Relaxed structures from a DFT study of these cases:
- a (001) superlattice of rutile TiO2 and GeO2; 2 and 1 cation planes in turn, stress-free
- rutile GeO2; stress-free

They can include metastable forms, forms that only their symmetry keeps from distorting, and reference structures, such as a clean host or a free molecule. Many lattices were held, and may come from another functional. Learned potentials proposed many of the starting structures, and made any amorphous part.

A crystal, started in the rutile structure (GeTi2O6), loosely relaxed in PBEsol with the lattice free:
{"group": "C2/m", "cell": {"a": 6.426, "b": 6.41, "c": 8.798, "beta": 90.16}, "sites": [["Ge", "2a", 0, 0, 0], ["Ge", "2d", 0, 0.5, 0.5], ["O", "4h", 0, 0.1993, 0.5], ["O", "4i", 0.192, 0.5, 0.662], ["O", "4i", 0.1928, 0.5, 0.3381], ["O", "4i", 0.1993, 0.5, 0.9985], ["O", "8j", 0.0001, 0.1927, 0.1622], ["Ti", "4i", 0.0104, 0, 0.3346], ["Ti", "4i", 0.0145, 0.5, 0.1653]]}

A crystal, started in the rutile structure (GeTi2O6), relaxed in PBEsol with the lattice free:
{"group": "P2_1/c", "cell": {"a": 4.538, "b": 4.539, "c": 9.887, "beta": 117.13}, "sites": [["Ge", "2c", 0, 0, 0.5], ["O", "4e", 0.0304, 0.6917, 0.8379], ["O", "4e", 0.2992, 0.1991, 0.9987], ["O", "4e", 0.355, 0.6927, 0.162], ["Ti", "4e", 0.3382, 0.5204, 0.3347]]}

A crystal, started in the rutile structure (GeTi2O6), relaxed in r2SCAN+rVV10 with the lattice free:
{"group": "P2_1/c", "cell": {"a": 4.524, "b": 4.524, "c": 9.895, "beta": 117.16}, "sites": [["Ge", "2b", 0.5, 0, 0], ["O", "4e", 0.1454, 0.6928, 0.3383], ["O", "4e", 0.2007, 0.2003, 0.5003], ["O", "4e", 0.4691, 0.6926, 0.6617], ["Ti", "4e", 0.1645, 0.5061, 0.1656]]}

A crystal, started in the rutile structure (GeTi2O6), relaxed in LDA with the lattice free:
{"group": "P2_1/c", "cell": {"a": 4.496, "b": 4.495, "c": 9.823, "beta": 117.21}, "sites": [["Ge", "2b", 0.5, 0, 0], ["O", "4e", 0.1448, 0.6932, 0.338], ["O", "4e", 0.2003, 0.2, 0.5003], ["O", "4e", 0.4691, 0.693, 0.6621], ["Ti", "4e", 0.1649, 0.5032, 0.1655]]}
